Relaxed surfaces of TaCu5Ba4La2O14 (P4/mbm)

Miller indices refer to the conventional cell with roughly a = 5.5 Å, c = 23.9 Å. A slab's termination, or an adsorbate's site, needn't be the most stable one. Unless it was free, the lattice is the bulk crystal's, which may come from another functional.

A (101) slab (16 Ba, 20 Cu, 8 La, 56 O and 4 Ta atoms), relaxed in PBEsol:
104
Lattice="5.5191 0 0 0 24.6117 0 0 0 28.5702" pbc="T T F"
O 4.008 17.811 8.231
La 2.838 16.088 9.12
O 1.739 22.228 9.242
Cu 5.372 17.934 9.432
O 2.78 8.095 9.475
Ba 2.819 19.792 9.607
O 5.427 20.162 9.786
Cu 2.543 6.324 9.852
Ba 5.398 7.543 9.872
O 3.992 2.018 10.041
O 4.107 14.467 10.123
O 1.439 14.436 10.168
Cu 2.768 9.685 10.299
Ta 0.26 22.004 10.306
O 1.261 5.117 10.388
O 1.402 17.471 10.471
O 5.407 23.874 10.569
Ba 2.814 24.363 10.552
O 4.079 5.557 10.707
Ba 0.052 12.197 10.823
O 4.078 17.396 10.82
O 2.756 11.308 10.953
Cu 5.359 1.627 11.148
O 3.832 21.79 11.242
La 2.838 3.512 11.344
Cu 2.79 14.017 11.371
La 0.028 15.627 11.694
Cu 0.022 5.067 11.833
O 1.084 21.664 11.941
Cu 2.716 17.339 12.116
O 1.403 1.626 12.231
O 0.074 7.589 12.435
Ba 0.013 19.169 12.487
O 2.736 19.558 12.532
O 4.126 1.521 12.604
Ba 2.82 7.035 12.703
O 1.457 13.767 12.719
O 4.167 13.766 12.679
Cu 0.067 9.315 12.857
Ta 2.906 21.483 12.893
O 4.184 4.621 13.144
O 1.419 4.66 13.155
O 0.053 11.053 13.299
O 2.741 23.402 13.272
O 1.31 16.851 13.387
Ba 0.015 23.811 13.384
Ba 2.814 11.472 13.496
O 4.068 16.834 13.456
Cu 2.719 1.083 13.759
Cu 0.038 13.352 14.019
O 4.472 21.267 13.995
La 0.037 2.798 14.123
La 2.797 15.006 14.447
Cu 2.798 4.452 14.551
O 1.712 21.149 14.575
Cu 5.478 16.721 14.812
O 1.308 0.97 15.114
Ba 0.054 6.332 15.074
O 4.07 0.954 15.184
Ba 2.774 18.605 15.187
O 2.813 6.752 15.271
O 5.501 19.014 15.298
O 4.179 13.144 15.415
O 1.425 13.184 15.426
Cu 2.827 8.49 15.713
Ta 0.146 20.933 15.677
O 1.408 4.038 15.892
O 4.216 4.038 15.851
Ba 0.061 10.77 15.867
O 1.366 16.284 15.966
O 5.496 22.858 16.038
O 2.833 10.215 16.136
Ba 2.773 23.247 16.083
O 4.163 16.179 16.339
Cu 5.476 0.466 16.454
O 3.843 20.752 16.629
Cu 2.781 12.738 16.737
La 2.787 2.178 16.876
Cu 0.03 3.788 17.199
La 0.079 14.292 17.226
O 1.072 20.626 17.328
Cu 2.6 16.177 17.422
O 5.516 6.497 17.617
Ba 2.812 5.608 17.747
O 1.318 0.409 17.75
O 1.319 12.247 17.863
Ba 0.054 18.054 18.019
O 2.648 18.543 18.001
O 4.162 0.334 18.099
O 4.02 12.688 18.182
Cu 0.009 8.119 18.271
Ta 3.02 20.412 18.265
O 1.348 3.338 18.447
O 4.199 3.369 18.402
O 1.233 15.787 18.529
Ba 2.639 10.262 18.699
Cu 5.303 11.48 18.718
O 2.667 22.254 18.784
Ba 0.059 22.625 18.963
O 0.021 9.709 19.095
Cu 2.613 24.482 19.138
O 4.499 20.188 19.328
La 0.078 1.717 19.45
O 1.248 24.605 20.339

A (100) slab (16 Ba, 20 Cu, 8 La, 56 O and 4 Ta atoms), relaxed in PBEsol:
104
Lattice="5.5191 0 0 0 23.9849 0 0 0 26.8369" pbc="T T F"
O 4.316 4.457 8.148
O 4.316 19.528 8.148
O 1.193 7.806 8.239
O 1.193 16.179 8.239
O 1.057 0 8.277
Ba 5.495 2.311 9.115
Ba 5.495 21.674 9.115
O 2.897 1.894 9.245
La 0.028 6.061 9.197
La 0.028 17.923 9.197
O 2.897 22.091 9.245
Cu 2.964 4.249 9.326
Cu 2.964 19.736 9.326
Ta 2.534 0 9.368
Cu 2.59 7.976 9.386
Ba 0.015 9.763 9.381
Ba 0.015 14.222 9.381
Cu 2.59 16.009 9.386
Cu 2.779 11.992 9.455
O 2.78 10.224 9.574
O 2.78 13.761 9.574
O 4.485 0 10.32
O 1.401 4.474 10.402
O 4.159 7.623 10.439
O 4.159 16.362 10.439
O 1.401 19.51 10.402
O 4.181 4.46 10.811
O 4.181 19.525 10.811
O 1.353 7.658 10.855
O 1.353 16.327 10.855
O 1.708 0 11.038
Ta 5.405 0 12.005
O 0.05 1.959 12.014
Ba 2.774 2.368 12.036
Cu 0.066 4.266 12.036
La 2.756 6.025 12.012
O 5.475 10.208 12.01
Cu 5.465 11.992 12.027
O 5.475 13.777 12.01
La 2.756 17.96 12.012
Cu 0.066 19.719 12.036
Ba 2.774 21.617 12.036
O 0.05 22.025 12.014
Cu 5.438 7.777 12.053
Ba 2.707 9.727 12.126
Ba 2.707 14.258 12.126
Cu 5.438 16.208 12.053
O 3.833 0 13.119
O 3.99 7.609 13.348
O 3.99 16.376 13.348
O 1.49 4.485 13.363
O 1.49 19.5 13.363
O 4.249 4.485 13.474
O 1.231 7.609 13.489
O 1.231 16.376 13.489
O 4.249 19.5 13.474
O 1.073 0 13.718
Ba 5.466 9.727 14.711
Ba 5.466 14.258 14.711
Ta 2.645 0 14.832
O 2.809 1.959 14.823
Ba 0.014 2.368 14.801
Cu 2.825 4.266 14.801
La 5.516 6.025 14.825
Cu 2.679 7.777 14.784
O 2.716 10.208 14.827
Cu 2.706 11.992 14.81
O 2.716 13.777 14.827
Cu 2.679 16.208 14.784
La 5.516 17.96 14.825
Cu 2.825 19.719 14.801
Ba 0.014 21.617 14.801
O 2.809 22.025 14.823
O 4.467 0 15.799
O 1.421 4.46 16.026
O 4.112 7.658 15.982
O 4.112 16.327 15.982
O 1.421 19.525 16.026
O 4.16 4.474 16.435
O 1.399 7.623 16.398
O 1.399 16.362 16.398
O 4.16 19.51 16.435
O 1.726 0 16.516
O 0.02 10.224 17.263
O 0.02 13.761 17.263
Cu 0.019 11.992 17.382
Ta 5.294 0 17.469
Cu 0.205 4.249 17.511
Cu 5.349 7.976 17.451
Ba 2.774 9.763 17.456
Ba 2.774 14.222 17.456
Cu 5.349 16.009 17.451
Cu 0.205 19.736 17.511
O 0.138 1.894 17.592
La 2.788 6.061 17.64
La 2.788 17.923 17.64
O 0.138 22.091 17.592
Ba 2.735 2.311 17.722
Ba 2.735 21.674 17.722
O 3.817 0 18.559
O 3.952 7.806 18.598
O 3.952 16.179 18.598
O 1.556 4.457 18.689
O 1.556 19.528 18.689

A (001) slab (8 Ba, 10 Cu, 4 La, 28 O and 2 Ta atoms, net moment 0.1 μB), relaxed in PBEsol with the first 30 atoms held:
52
Lattice="5.5191 0 0 0 5.5191 0 0 0 37.8908" pbc="T T F"
Ba 2.76 0 12.474
Ba 0 2.76 12.474
Cu 0 0 14.368
Cu 2.76 2.76 14.368
O 1.38 1.379 14.531
O 4.14 1.38 14.531
O 1.379 4.139 14.531
O 4.139 4.14 14.531
La 2.76 0 16.125
La 0 2.76 16.125
O 1.377 1.383 17.679
O 4.137 1.377 17.679
O 1.383 4.142 17.679
O 4.142 4.137 17.679
Cu 0 0 17.86
Cu 2.76 2.76 17.86
Ba 2.76 0 19.795
Ba 0 2.76 19.795
O 0 0 20.214
O 2.76 2.76 20.214
Ta 0 0 22.18
O 1.657 1.103 22.18
O 4.416 1.657 22.18
Ta 2.76 2.76 22.18
O 1.103 3.862 22.18
O 3.862 4.416 22.18
O 0 0 24.146
O 2.76 2.76 24.146
Ba 2.76 0 24.565
Ba 0 2.76 24.565
O 0 0 8.137
Ba 2.76 0 8.064
Ba 0 2.76 8.064
O 2.76 2.76 8.137
Cu 0 0 9.975
Cu 2.76 2.76 9.975
O 0 0 11.725
O 2.76 2.76 11.725
Cu 0 0 26.444
Cu 2.76 2.76 26.444
O 1.375 1.385 26.621
O 4.134 1.375 26.621
O 1.385 4.144 26.621
O 4.144 4.134 26.621
La 2.76 0 28.315
La 0 2.76 28.315
O 1.38 1.379 29.718
O 4.14 1.38 29.718
O 1.379 4.139 29.718
O 4.139 4.14 29.718
Cu 0 0 30.009
Cu 2.76 2.76 30.009
